Relaxed point defects in ZnBeS2 (R3m)

Each is one defect in a periodic cell, named by the atoms that it adds and removes. Nearby atoms may have rearranged, and its site needn't be the most stable one. Unless it was free, the lattice is the bulk crystal's, which may come from another functional.

Zn in place of one S atom (Be12S23Zn13, charge +4), loosely relaxed in r2SCAN:
48
Lattice="-7.2584 2.0953 -5.9561 -1.8146 -7.3336 -5.9561 -9.073 1.0477 5.9561" pbc="T T T"
Be -9.061 -2.446 -8.853
Zn -9.075 -5.234 -7.615
S -3.691 -6.239 -6.866
S -12.735 -3.12 -6.888
S -9.071 -3.116 -6.904
S -5.391 -3.111 -6.894
S -7.251 -0.069 -6.865
Zn -14.514 -4.223 -5.985
Zn -11.039 -4.105 -5.871
Zn -7.098 -4.097 -5.895
Zn -12.736 -1.063 -5.933
Zn -9.116 -0.867 -5.896
S -14.465 -4.186 -3.681
S -7.24 -4.181 -3.652
S -3.642 -4.159 -3.676
S -12.721 -1.059 -3.65
S -9.114 -1.113 -3.651
S -5.42 -1.077 -3.675
S -16.301 -1.007 -3.68
S -10.964 2.09 -3.65
S -10.873 -4.215 -3.626
Be -12.678 -5.22 -3.023
Be -9.026 -5.213 -3.013
Be -5.449 -5.212 -2.983
Be -14.493 -2.083 -2.997
Be -10.953 -2.145 -3.017
Be -7.237 -2.115 -2.983
Be -3.627 -2.096 -3.027
Be -12.778 1.014 -3.015
Be -9.704 0.682 -2.86
Be -4.833 0.708 -2.9
S -5.422 1.036 -0.951
S -9.013 -5.202 -0.918
S -10.867 -2.074 -0.939
S -7.256 -2.13 -0.932
S -3.673 -2.12 -0.938
S -9.087 1.043 -0.941
S -12.678 1.052 -0.937
Zn -12.658 -3.094 -0.029
Zn -9.097 -3.121 -0.028
Zn -14.46 0.014 -0.027
Zn -7.267 -0.169 0.085
Zn -11.057 -0.097 0.097
Zn -3.499 -0.125 0.058
S -10.882 0.004 2.347
S -7.272 0.023 2.332
Be -9.046 -1.037 2.934
Zn -9.068 1.056 5.35

Zn in place of one S atom (Be12S23Zn13, charge -2), relaxed in r2SCAN:
48
Lattice="-7.2584 2.0953 -5.9561 -1.8146 -7.3336 -5.9561 -9.073 1.0477 5.9561" pbc="T T T"
S -9.074 -5.214 -9.401
Be -9.088 -3.088 -8.868
S -12.971 -3.2 -6.902
S -5.441 -3.116 -6.882
S -3.445 -6.343 -6.784
S -9.159 -3.057 -6.801
S -7.239 0.232 -6.777
Zn -7.293 -4.184 -6.131
Zn -11.081 -4.103 -6.045
Zn -9.026 -0.918 -5.996
Zn -14.988 -4.388 -5.816
Zn -17.455 -3.797 -5.597
S -7.223 -4.143 -3.855
S -10.931 -4.141 -3.754
S -12.737 -1.038 -3.714
S -9.097 -1.004 -3.665
S -10.889 2.096 -3.666
S -3.654 -4.179 -3.64
S -5.475 -1.035 -3.642
S -14.469 -4.209 -3.507
S -16.352 -0.95 -3.488
Be -9.037 -5.185 -3.385
Be -5.513 -5.228 -3.025
Be -14.516 -2.07 -2.99
Be -10.914 -2.073 -3.031
Be -7.308 -2.119 -3.017
Be -3.661 -2.082 -2.992
Be -12.72 1.054 -3.03
Be -9.088 1.067 -2.959
Be -12.662 -5.215 -2.904
Be -5.421 1.05 -2.915
Zn -8.891 -5.057 -1.335
S -7.479 -2.261 -0.94
S -3.702 -2.108 -0.905
S -10.975 -1.985 -0.946
S -12.682 0.972 -0.946
S -9.07 1.078 -0.881
S -5.44 0.971 -0.847
Zn -5.579 -3.183 -0.088
Zn -7.309 -0.17 -0.085
Zn -12.715 -3.177 -0.043
Zn -14.574 0.046 -0.045
Zn -10.88 0.04 0.026
Zn -3.518 0.022 -0.042
Zn -9.57 -3.417 0.197
S -7.262 -0.015 2.207
S -10.906 0.019 2.344
Be -9.056 -0.972 3.056

Zn in place of one S atom (Be12S23Zn13, charge -4), relaxed in r2SCAN:
48
Lattice="-7.2584 2.0953 -5.9561 -1.8146 -7.3336 -5.9561 -9.073 1.0477 5.9561" pbc="T T T"
S -9.165 -5.268 -9.424
Be -9.114 -3.155 -8.822
S -12.712 -3.161 -7.057
Zn -15.224 -3.911 -7.045
S -3.49 -6.327 -6.81
S -9.137 -3.114 -6.752
S -5.357 -3.081 -6.787
S -7.252 0.158 -6.807
Zn -7.229 -4.148 -6.084
Zn -11.045 -4.164 -5.992
Zn -9.126 -0.919 -6.037
Zn -17.656 -3.904 -5.935
Zn -13.812 -1.639 -5.74
Zn -15.82 -2.69 -5.026
S -7.174 -4.128 -3.809
S -10.992 -4.166 -3.709
S -3.579 -4.166 -3.688
S -12.72 -1.028 -3.66
S -9.1 -1.018 -3.704
S -5.406 -0.976 -3.707
S -10.895 2.095 -3.704
S -14.578 -4.216 -3.422
S -16.423 -1.047 -3.369
Be -5.396 -5.189 -3.109
Be -7.205 -2.032 -3.13
Be -8.89 -5.149 -2.959
Be -10.938 -2.074 -3.011
Be -12.723 1.036 -3.014
Be -12.722 -5.2 -2.942
Be -14.49 -2.068 -2.915
Be -3.622 -2.069 -2.943
Be -9.125 1.041 -2.939
Be -5.478 1.071 -2.888
Zn -9.125 -3.741 -1.18
S -7.236 -2.005 -1.128
S -3.77 -2.153 -0.91
S -10.81 -2.066 -0.934
S -9.147 1.041 -0.863
S -12.672 1.145 -0.941
S -5.453 1.027 -0.816
Zn -12.581 -3.146 -0.054
Zn -3.558 -0.069 -0.083
Zn -14.475 0.125 -0.069
Zn -7.338 -0.073 -0.047
Zn -10.995 -0.026 0.013
S -7.31 -0.042 2.236
S -10.906 0.019 2.344
Be -9.085 -1.02 3.016

Zn in place of one S atom (Be12S23Zn13, charge +3, atomic moments summing to 0.5 μB), relaxed in r2SCAN:
48
Lattice="-7.2584 2.0953 -5.9561 -1.8146 -7.3336 -5.9561 -9.073 1.0477 5.9561" pbc="T T T"
Be -9.065 -2.573 -8.85
Zn -9.09 -5.25 -8.186
S -9.074 -3.178 -6.887
S -12.715 -3.129 -6.861
S -5.413 -3.125 -6.862
S -3.687 -6.244 -6.842
S -7.255 -0.065 -6.843
Zn -14.504 -4.215 -5.971
Zn -10.979 -4.154 -5.898
Zn -7.165 -4.136 -5.911
Zn -12.725 -1.057 -5.931
Zn -9.116 -0.968 -5.928
S -14.472 -4.188 -3.658
S -9.106 -1.107 -3.65
S -5.42 -1.075 -3.655
S -16.307 -1.009 -3.655
S -10.877 -4.206 -3.624
S -7.247 -4.183 -3.641
S -3.643 -4.155 -3.65
S -12.722 -1.058 -3.639
S -10.954 2.097 -3.643
Be -12.676 -5.226 -3
Be -9.039 -5.218 -2.999
Be -5.453 -5.215 -2.966
Be -14.497 -2.084 -2.974
Be -10.941 -2.135 -2.997
Be -7.245 -2.112 -2.969
Be -3.621 -2.088 -3.007
Be -12.764 1.021 -2.997
Be -9.569 0.759 -2.89
Be -4.945 0.769 -2.895
S -9.021 -5.207 -0.896
S -10.871 -2.073 -0.915
S -7.256 -2.117 -0.908
S -3.656 -2.106 -0.919
S -12.677 1.052 -0.917
S -9.051 1.055 -0.93
S -5.474 1.062 -0.931
Zn -12.667 -3.094 -0.002
Zn -9.09 -3.12 -0.009
Zn -3.581 -0.073 0.037
Zn -14.462 0.009 -0.01
Zn -7.269 -0.107 0.058
Zn -10.969 -0.044 0.065
S -10.878 0.008 2.345
S -7.268 0.018 2.332
Be -9.051 -1.028 2.956
Zn -9.073 1.052 5.462

Zn in place of one S atom (Be12S23Zn13, charge -1, atomic moments summing to 0.6 μB), relaxed in r2SCAN:
48
Lattice="-7.2584 2.0953 -5.9561 -1.8146 -7.3336 -5.9561 -9.073 1.0477 5.9561" pbc="T T T"
S -9.082 -5.213 -9.424
Be -9.109 -3.094 -8.859
S -12.959 -3.175 -6.895
S -5.438 -3.113 -6.876
S -3.443 -6.317 -6.796
S -9.163 -3.06 -6.8
S -7.213 0.247 -6.784
Zn -7.299 -4.188 -6.133
Zn -3.649 -4.204 -5.976
Zn -11.072 -4.129 -6.05
Zn -5.496 -1.017 -5.98
Zn -9.014 -0.918 -5.98
Zn -14.855 -4.269 -5.788
Zn -17.635 -3.83 -5.685
S -7.232 -4.151 -3.859
S -10.943 -4.151 -3.762
S -12.723 -1.033 -3.68
S -9.102 -1.016 -3.657
S -10.902 2.097 -3.658
S -3.667 -4.177 -3.631
S -5.482 -1.046 -3.634
S -14.505 -4.205 -3.505
S -16.365 -0.971 -3.484
Be -9.049 -5.212 -3.431
Be -5.522 -5.227 -3.038
Be -14.513 -2.062 -2.978
Be -10.907 -2.092 -3.014
Be -7.316 -2.132 -3.036
Be -3.662 -2.082 -2.976
Be -12.734 1.069 -3.015
Be -9.1 1.062 -2.966
Be -12.658 -5.225 -2.937
Be -5.448 1.035 -2.91
Zn -8.907 -5.092 -1.379
S -7.451 -2.282 -0.935
S -10.923 -2.058 -0.909
S -3.677 -2.091 -0.887
S -12.716 1.041 -0.911
S -5.452 0.968 -0.85
S -9.095 1.062 -0.891
Zn -5.53 -3.165 -0.053
Zn -7.328 -0.163 -0.099
Zn -10.912 0.016 0.014
Zn -3.524 0.036 -0.023
Zn -9.366 -3.371 0.205
S -7.274 -0.032 2.189
S -10.916 0.017 2.337
Be -9.065 -0.958 3.031

Zn in place of one S atom (Be12S23Zn13, charge -3, atomic moments summing to 0.5 μB), relaxed in r2SCAN:
48
Lattice="-7.2584 2.0953 -5.9561 -1.8146 -7.3336 -5.9561 -9.073 1.0477 5.9561" pbc="T T T"
S -9.167 -5.265 -9.413
Be -9.128 -3.146 -8.823
Zn -15.267 -3.859 -7.04
S -12.771 -3.185 -7.048
S -3.462 -6.344 -6.803
S -9.147 -3.109 -6.758
S -5.356 -3.084 -6.779
S -7.262 0.141 -6.82
Zn -7.241 -4.148 -6.093
Zn -11.047 -4.157 -6.001
Zn -9.147 -0.917 -6.04
Zn -17.686 -3.985 -5.854
Zn -13.797 -1.616 -5.731
Zn -15.788 -2.744 -4.967
S -7.192 -4.113 -3.82
S -10.933 -4.17 -3.698
S -3.595 -4.169 -3.679
S -12.717 -1.03 -3.659
S -9.103 -1.008 -3.71
S -5.407 -0.971 -3.708
S -10.892 2.097 -3.71
S -14.551 -4.213 -3.42
S -16.421 -1.057 -3.382
Be -5.408 -5.191 -3.109
Be -8.962 -5.12 -3.054
Be -7.203 -2.013 -3.139
Be -10.922 -2.06 -3.02
Be -12.712 1.041 -3.03
Be -12.688 -5.223 -2.932
Be -14.474 -2.065 -2.888
Be -3.63 -2.068 -2.948
Be -9.132 1.045 -2.946
Be -5.465 1.064 -2.891
Zn -9.034 -3.725 -1.127
S -7.258 -2 -1.125
S -12.706 1.181 -0.958
S -3.788 -2.157 -0.916
S -10.79 -2.12 -0.941
S -9.143 1.048 -0.867
S -5.436 1.027 -0.822
Zn -3.546 -0.082 -0.085
Zn -14.49 0.119 -0.067
Zn -12.597 -3.166 -0.042
Zn -10.981 -0.017 -0.022
Zn -7.32 -0.041 -0.047
S -10.907 0.016 2.317
S -7.297 -0.009 2.25
Be -9.093 -1.014 3.006

Zn in place of one S atom (Be12S23Zn13, charge -5, atomic moments summing to 0.3 μB), loosely relaxed in r2SCAN:
48
Lattice="-7.2584 2.0953 -5.9561 -1.8146 -7.3336 -5.9561 -9.073 1.0477 5.9561" pbc="T T T"
S -9.165 -5.271 -9.414
Be -9.099 -3.163 -8.813
S -12.687 -3.156 -7.071
Zn -15.236 -3.913 -7.032
S -3.501 -6.336 -6.807
S -5.334 -3.073 -6.783
S -7.265 0.156 -6.805
S -9.148 -3.138 -6.736
Zn -7.212 -4.137 -6.096
Zn -9.132 -0.935 -6.052
Zn -11.061 -4.188 -5.973
Zn -13.826 -1.658 -5.76
Zn -15.827 -2.666 -5.039
S -7.152 -4.117 -3.818
S -11.021 -4.177 -3.702
S -3.561 -4.167 -3.682
S -12.72 -1.027 -3.672
S -9.104 -1.018 -3.713
S -5.4 -0.969 -3.697
S -10.896 2.091 -3.71
S -14.58 -4.217 -3.393
S -16.417 -1.052 -3.334
Be -5.395 -5.199 -3.119
Be -7.219 -2.037 -3.137
Be -10.92 -2.067 -3.019
Be -12.713 1.047 -3.015
Be -9.128 1.038 -2.958
Be -12.745 -5.214 -2.937
Be -8.838 -5.114 -2.946
Be -14.487 -2.072 -2.924
Be -3.612 -2.061 -2.948
Be -5.477 1.084 -2.879
Zn -9.161 -3.741 -1.184
S -7.233 -2 -1.136
S -12.671 1.161 -0.95
S -3.777 -2.155 -0.912
S -10.805 -2.054 -0.95
S -9.152 1.03 -0.874
S -5.469 1.029 -0.801
Zn -3.569 -0.068 -0.096
Zn -14.471 0.144 -0.058
Zn -10.374 -5.969 0.016
Zn -12.552 -3.152 -0.044
Zn -7.345 -0.08 -0.037
Zn -11.015 -0.027 0.003
S -7.325 -0.057 2.242
S -10.908 0.015 2.342
Be -9.095 -1.031 3.019

Be in place of one S atom (Be13S23Zn12, charge +2), relaxed in r2SCAN:
48
Lattice="-7.2584 2.0953 -5.9561 -1.8146 -7.3336 -5.9561 -9.073 1.0477 5.9561" pbc="T T T"
S -9.034 -5.187 -9.585
Be -9.099 -3.123 -8.905
S -7.184 0.132 -6.851
S -3.42 -6.301 -6.835
S -5.441 -3.154 -6.829
S -12.901 -3.127 -6.807
S -9.114 -3.097 -6.814
Zn -7.298 -4.177 -5.976
Zn -11.012 -4.113 -5.978
Zn -3.647 -4.222 -5.912
Zn -14.964 -3.836 -5.93
Zn -5.443 -1.139 -5.852
Zn -12.66 -1.029 -5.928
Zn -9.108 -1.033 -5.884
S -14.524 -4.154 -3.626
S -7.29 -4.164 -3.635
S -3.664 -4.184 -3.594
S -10.882 -4.14 -3.64
S -16.345 -1.042 -3.603
S -12.684 -1.016 -3.604
S -9.055 -1.002 -3.602
S -5.46 -1.025 -3.576
S -10.857 2.131 -3.633
Be -9.087 -5.133 -3.417
Be -12.681 -5.202 -2.973
Be -14.508 -2.087 -2.958
Be -7.273 -2.072 -2.968
Be -3.657 -2.103 -2.963
Be -10.863 -2.043 -2.958
Be -12.565 1.03 -3.003
Be -9.045 1.103 -3.013
Be -5.426 1.109 -2.95
Be -5.468 -5.223 -2.946
Be -14.498 2.067 -1.495
S -7.306 -2.193 -0.861
S -10.872 -2.132 -0.869
S -3.602 -2.06 -0.874
S -5.383 1.038 -0.852
S -9.092 1.106 -0.895
S -12.76 1.17 -0.886
Zn -7.267 -0.03 -0.231
Zn -10.426 -5.948 0.016
Zn -9.102 -3.29 0.046
Zn -3.486 0.041 0.008
Zn -10.8 -0.051 0.051
S -10.929 0.029 2.328
S -7.27 0.08 2.365
Be -9.188 -1.052 2.941

Be in place of one S atom (Be13S23Zn12, charge +4), relaxed in r2SCAN:
48
Lattice="-7.2584 2.0953 -5.9561 -1.8146 -7.3336 -5.9561 -9.073 1.0477 5.9561" pbc="T T T"
S -9.054 -5.191 -9.494
Be -9.122 -3.075 -8.917
S -3.575 -6.2 -6.863
S -12.72 -3.044 -6.873
S -7.179 0.101 -6.858
S -9.046 -3.092 -6.843
S -5.428 -3.112 -6.847
Zn -7.25 -4.15 -5.963
Zn -10.887 -4.1 -5.988
Zn -3.652 -4.145 -5.883
Zn -12.62 -0.967 -5.915
Zn -5.456 -1.176 -5.761
Zn -9.193 -1.098 -5.85
Zn -14.14 -4.252 -5.725
Zn -7.615 2.022 -5.705
S -10.839 2.149 -3.653
S -7.276 -4.16 -3.636
S -3.653 -4.155 -3.604
S -14.521 -4.136 -3.559
S -10.879 -4.137 -3.645
S -16.345 -1.013 -3.58
S -12.669 -0.996 -3.619
S -9.054 -0.991 -3.591
Be -9.077 -5.111 -3.522
S -5.463 -1.022 -3.538
Be -12.515 1.051 -3.098
Be -12.672 -5.205 -2.981
Be -5.443 -5.216 -3.012
Be -7.29 -2.078 -2.987
Be -3.656 -2.092 -2.951
Be -14.473 -2.019 -2.968
Be -10.846 -2.033 -2.998
Be -9.082 1.093 -2.95
Be -5.431 1.068 -2.946
Be -14.517 1.681 -1.709
S -7.254 -2.186 -0.89
S -10.911 -2.106 -0.907
S -3.57 -2.024 -0.877
S -9.137 1.109 -0.862
S -5.428 1.088 -0.869
S -12.774 1.152 -0.917
Zn -7.279 -0.019 -0.321
Zn -3.601 0.066 -0.009
Zn -10.83 -0.069 0.053
Zn -9.098 -2.776 0.176
S -10.955 0.055 2.324
S -7.277 0.079 2.311
Be -9.254 -1.032 2.904

Be in place of one S atom (Be13S23Zn12, charge -2), loosely relaxed in r2SCAN:
48
Lattice="-7.2584 2.0953 -5.9561 -1.8146 -7.3336 -5.9561 -9.073 1.0477 5.9561" pbc="T T T"
S -9.035 -5.224 -9.454
Be -9.063 -3.109 -8.873
S -12.922 -3.223 -6.865
S -5.452 -3.149 -6.883
S -3.429 -6.342 -6.777
S -9.132 -3.08 -6.799
S -7.208 0.205 -6.773
Zn -7.287 -4.212 -6.061
Zn -3.642 -4.223 -5.987
Zn -11.032 -4.134 -5.982
Zn -8.998 -0.941 -5.976
Zn -14.955 -4.38 -5.914
Zn -17.453 -3.786 -5.698
S -7.219 -4.173 -3.78
S -10.897 -4.17 -3.691
S -12.718 -1.065 -3.691
S -3.644 -4.194 -3.63
S -5.457 -1.061 -3.635
S -9.075 -1.023 -3.646
S -10.872 2.075 -3.644
S -14.472 -4.235 -3.546
S -16.354 -0.991 -3.547
Be -9.004 -5.202 -3.136
Be -5.491 -5.246 -2.992
Be -14.528 -2.101 -3.003
Be -10.899 -2.102 -3.007
Be -7.288 -2.142 -2.994
Be -3.638 -2.099 -2.981
Be -12.715 1.03 -3.008
Be -9.053 1.059 -2.958
Be -12.649 -5.224 -2.904
Be -5.399 1.035 -2.917
Be -8.819 -5.09 -1.169
S -7.438 -2.251 -0.91
S -3.672 -2.125 -0.89
S -10.961 -2.004 -0.922
S -12.661 0.937 -0.924
S -9.037 1.063 -0.872
S -5.408 0.962 -0.843
Zn -5.544 -3.201 -0.059
Zn -9.457 -3.427 0.045
Zn -7.272 -0.155 -0.033
Zn -14.553 0.009 -0.034
Zn -10.844 0.024 0.049
Zn -3.496 0.003 -0.02
S -7.244 -0.023 2.26
S -10.878 -0.002 2.36
Be -9.027 -1.015 3.056

Be in place of one S atom (Be13S23Zn12, charge -4), loosely relaxed in r2SCAN:
48
Lattice="-7.2584 2.0953 -5.9561 -1.8146 -7.3336 -5.9561 -9.073 1.0477 5.9561" pbc="T T T"
S -9.109 -5.258 -9.42
Be -9.053 -3.14 -8.886
S -12.7 -3.204 -6.946
S -3.588 -6.389 -6.81
S -9.058 -3.159 -6.804
S -5.32 -3.069 -6.805
S -7.332 0.087 -6.814
Zn -10.946 -4.18 -5.992
Zn -7.153 -4.133 -5.997
Zn -9.092 -1.028 -5.999
Zn -14.969 -3.866 -5.775
Zn -17.656 -3.908 -5.74
S -10.93 -4.194 -3.708
S -7.219 -4.169 -3.724
S -3.604 -4.199 -3.669
S -12.708 -1.053 -3.669
S -9.097 -1.035 -3.668
S -5.435 -1.024 -3.669
S -10.886 2.065 -3.668
S -14.494 -4.202 -3.474
S -16.328 -1.027 -3.475
Be -9.064 -5.238 -3.115
Be -5.435 -5.24 -3.018
Be -10.888 -2.134 -2.959
Be -7.252 -2.09 -3.018
Be -3.624 -2.096 -3.005
Be -12.733 1.063 -2.959
Be -12.706 -5.253 -2.912
Be -14.493 -2.085 -2.928
Be -9.08 1.043 -2.93
Be -5.43 1.061 -2.93
Be -9.077 -5.254 -1.174
S -7.311 -2.072 -0.99
S -10.755 -2.14 -0.897
S -3.711 -2.148 -0.909
S -9.111 1.024 -0.862
S -12.672 1.18 -0.897
S -5.444 1.062 -0.847
Zn -5.623 -3.25 -0.066
Zn -12.558 -3.218 -0.071
Zn -10.997 -0.068 -0.096
Zn -14.514 0.171 -0.072
Zn -7.279 -0.064 -0.043
Zn -3.615 -0.036 -0.044
Zn -9.026 -3.702 0.172
S -7.282 -0.047 2.242
S -10.912 -0.013 2.299
Be -9.09 -1.048 3.04

Be in place of one S atom (Be13S23Zn12, charge +1, atomic moments summing to 0.5 μB), relaxed in r2SCAN:
48
Lattice="-7.2584 2.0953 -5.9561 -1.8146 -7.3336 -5.9561 -9.073 1.0477 5.9561" pbc="T T T"
S -9.025 -5.175 -9.609
Be -9.071 -3.116 -8.898
S -3.434 -6.29 -6.846
S -5.459 -3.166 -6.822
S -12.908 -3.144 -6.814
S -9.119 -3.093 -6.798
S -7.189 0.158 -6.825
Zn -7.311 -4.192 -5.962
Zn -11.013 -4.112 -5.962
Zn -15.039 -3.77 -6.009
Zn -3.626 -4.196 -5.939
Zn -5.446 -1.129 -5.876
Zn -9.078 -1.011 -5.892
S -14.544 -4.149 -3.666
S -10.87 -4.159 -3.62
S -7.295 -4.182 -3.619
S -3.655 -4.188 -3.607
S -16.346 -0.999 -3.561
S -12.696 -1.045 -3.621
S -9.05 -1.002 -3.601
S -5.462 -1.031 -3.584
S -10.849 2.12 -3.635
Be -9.078 -5.193 -3.341
Be -12.702 -5.198 -2.978
Be -14.542 -2.086 -2.957
Be -3.652 -2.1 -2.971
Be -12.556 0.988 -2.992
Be -9.02 1.11 -3.01
Be -5.434 1.118 -2.968
Be -5.46 -5.229 -2.949
Be -7.274 -2.077 -2.943
Be -10.867 -2.045 -2.947
Be -14.467 2.089 -1.457
S -10.86 -2.097 -0.866
S -3.611 -2.074 -0.877
S -5.381 1.03 -0.857
S -12.721 1.096 -0.9
S -9.072 1.116 -0.89
S -7.343 -2.197 -0.847
Zn -7.26 -0.047 -0.202
Zn -10.331 -5.739 -0.03
Zn -9.156 -3.43 0.041
Zn -5.435 -3.131 0.007
Zn -10.823 -0.025 0.032
Zn -3.481 0.037 0
S -10.926 0.03 2.329
S -7.259 0.041 2.356
Be -9.181 -1.056 2.984

Be in place of one S atom (Be13S23Zn12, charge -1, atomic moments summing to 0.6 μB), loosely relaxed in r2SCAN:
48
Lattice="-7.2584 2.0953 -5.9561 -1.8146 -7.3336 -5.9561 -9.073 1.0477 5.9561" pbc="T T T"
S -9.029 -5.211 -9.556
Be -9.068 -3.153 -8.835
S -12.691 -3.278 -6.876
S -5.492 -3.158 -6.867
S -3.525 -6.304 -6.833
S -9.079 -3.096 -6.763
S -7.189 0.294 -6.75
Zn -14.827 -4.135 -6.231
Zn -7.287 -4.312 -6.051
Zn -3.684 -4.203 -5.987
Zn -12.733 -1.175 -6.005
Zn -5.508 -1.041 -5.975
Zn -8.973 -0.931 -5.967
Zn -10.876 -4.233 -5.91
S -7.198 -4.265 -3.748
S -14.541 -4.215 -3.671
S -12.715 -1.089 -3.68
S -10.853 2.037 -3.653
S -10.865 -4.209 -3.609
S -3.612 -4.212 -3.641
S -9.054 -1.071 -3.64
S -5.468 -1.107 -3.628
S -16.362 -0.955 -3.425
Be -8.967 -5.278 -3.054
Be -5.399 -5.297 -3
Be -12.726 -5.207 -2.958
Be -7.274 -2.209 -3.02
Be -14.527 -2.147 -2.999
Be -10.884 -2.109 -2.981
Be -3.638 -2.116 -2.979
Be -12.689 0.993 -2.998
Be -9.012 1.036 -2.996
Be -5.436 1.032 -2.98
Be -8.66 -4.513 -1.047
S -7.488 -2.521 -0.921
S -3.655 -2.14 -0.887
S -11.008 -1.939 -0.893
S -5.482 0.874 -0.883
S -12.732 1.031 -0.916
S -9.007 1 -0.889
Zn -10.304 -5.731 -0.019
Zn -7.329 -0.302 -0.028
Zn -3.543 -0.014 -0.023
Zn -10.901 0.122 0.043
Zn -9.73 -3.329 0.376
S -7.239 -0.043 2.294
S -10.903 0.02 2.352
Be -9.058 -0.964 3.092

Be in place of one S atom (Be13S23Zn12, charge -3, atomic moments summing to 0.6 μB), relaxed in r2SCAN:
48
Lattice="-7.2584 2.0953 -5.9561 -1.8146 -7.3336 -5.9561 -9.073 1.0477 5.9561" pbc="T T T"
S -9.077 -5.242 -9.45
Be -9.045 -3.13 -8.886
S -12.812 -3.207 -6.892
S -5.389 -3.115 -6.85
S -3.517 -6.363 -6.793
S -9.088 -3.117 -6.808
S -7.269 0.134 -6.792
Zn -7.222 -4.172 -6.022
Zn -10.983 -4.143 -5.995
Zn -9.043 -0.988 -5.98
Zn -14.97 -4.197 -5.873
Zn -17.566 -3.853 -5.746
S -10.91 -4.177 -3.703
S -7.231 -4.176 -3.749
S -12.719 -1.062 -3.684
S -3.619 -4.203 -3.644
S -9.084 -1.039 -3.649
S -5.443 -1.04 -3.645
S -10.879 2.076 -3.65
S -14.475 -4.221 -3.527
S -16.331 -1.003 -3.527
Be -9.052 -5.23 -3.115
Be -5.473 -5.236 -2.992
Be -14.513 -2.1 -2.97
Be -10.899 -2.116 -2.984
Be -7.267 -2.125 -2.99
Be -3.634 -2.104 -2.99
Be -12.72 1.042 -2.986
Be -12.672 -5.233 -2.907
Be -9.065 1.047 -2.949
Be -5.417 1.059 -2.93
Be -8.946 -5.165 -1.166
S -7.369 -2.157 -0.933
S -3.68 -2.125 -0.898
S -10.88 -2.049 -0.908
S -12.661 1.029 -0.91
S -5.429 1.018 -0.853
S -9.057 1.052 -0.869
Zn -5.562 -3.21 -0.072
Zn -12.643 -3.193 -0.045
Zn -7.261 -0.107 -0.028
Zn -10.892 0.001 0.003
Zn -3.562 -0.002 -0.026
Zn -14.532 0.073 -0.047
Zn -9.302 -3.531 0.083
S -10.897 -0.008 2.337
S -7.255 -0.035 2.26
Be -9.052 -1.031 3.05

One Be vacancy (Be24S50Zn25, charge -2), relaxed in r2SCAN:
99
Lattice="-9.073 -5.2383 5.9561 0 10.4766 5.9561 -9.073 5.2383 -5.9561" pbc="T T T"
Zn -9.072 5.237 -5.941
S -9.072 5.235 -3.628
Be -10.887 4.188 -2.958
Be -7.257 4.186 -2.957
Be -9.073 7.331 -2.956
S -16.325 1.05 -0.882
S -9.072 1.033 -0.914
S -12.698 1.053 -0.878
S -5.445 1.054 -0.88
S -1.817 1.051 -0.883
S -14.508 4.19 -0.878
S -10.872 4.195 -0.88
S -7.276 4.194 -0.879
S -3.636 4.189 -0.879
S -12.711 7.338 -0.914
S -9.074 7.31 -0.879
S -5.433 7.337 -0.913
S -10.881 10.468 -0.88
S -7.262 10.468 -0.88
S -9.071 13.613 -0.883
Zn -14.507 -0.004 0.023
Zn -3.637 -0.003 0.021
Zn -16.328 3.151 0.023
Zn -12.683 3.152 0.031
Zn -5.464 3.154 0.029
Zn -1.816 3.151 0.022
Zn -14.522 6.301 0.016
Zn -3.622 6.301 0.016
Zn -12.716 9.424 0.016
Zn -9.072 9.4 0.027
Zn -5.428 9.423 0.016
Zn -10.892 12.563 0.021
Zn -7.252 12.562 0.022
Zn -9.077 3.112 0.07
Zn -10.914 6.291 0.068
Zn -7.234 6.292 0.065
S -10.902 -0.052 2.33
S -7.241 -0.052 2.33
S -14.512 -0.009 2.335
S -3.632 -0.007 2.333
S -9.072 2.968 2.309
S -16.333 3.147 2.335
S -12.691 3.147 2.329
S -5.454 3.149 2.328
S -1.812 3.147 2.335
S -14.567 6.295 2.331
S -3.575 6.296 2.331
S -11.036 6.368 2.307
S -7.105 6.37 2.305
S -9.071 9.411 2.327
S -12.737 9.465 2.331
S -5.406 9.466 2.331
S -10.893 12.567 2.333
S -7.252 12.566 2.334
Be -12.691 -1.067 2.983
Be -9.071 -1.073 2.975
Be -5.452 -1.066 2.984
Be -14.482 2.112 2.968
Be -10.82 2.065 2.954
Be -7.323 2.067 2.953
Be -3.663 2.114 2.968
Be -16.341 5.254 2.983
Be -12.693 5.308 2.953
Be -5.449 5.31 2.953
Be -1.802 5.255 2.983
Be -10.943 8.335 2.952
Be -7.197 8.335 2.952
Be -14.536 8.392 2.975
Be -3.606 8.393 2.974
Be -12.721 11.522 2.984
Be -9.072 11.481 2.967
Be -5.421 11.523 2.982
S -9.072 5.237 4.984
S -9.072 -1.041 5.074
S -10.89 2.1 5.063
S -7.252 2.102 5.062
S -12.7 5.228 5.062
S -5.444 5.23 5.062
S -14.51 8.376 5.074
S -10.88 8.378 5.062
S -7.262 8.379 5.062
S -3.632 8.377 5.073
Zn -10.808 4.235 5.931
Zn -7.336 4.236 5.933
Zn -9.072 7.241 5.931
Zn -9.07 1.076 5.957
Zn -12.678 7.314 5.956
Zn -5.464 7.316 5.957
Zn -10.877 10.459 5.97
Zn -7.267 10.461 5.971
S -9.071 1.054 8.287
S -10.882 4.191 8.284
S -7.26 4.192 8.285
S -12.693 7.327 8.286
S -9.071 7.328 8.285
S -5.449 7.328 8.287
Be -9.071 3.159 8.931
Be -10.871 6.277 8.93
Be -7.271 6.277 8.931
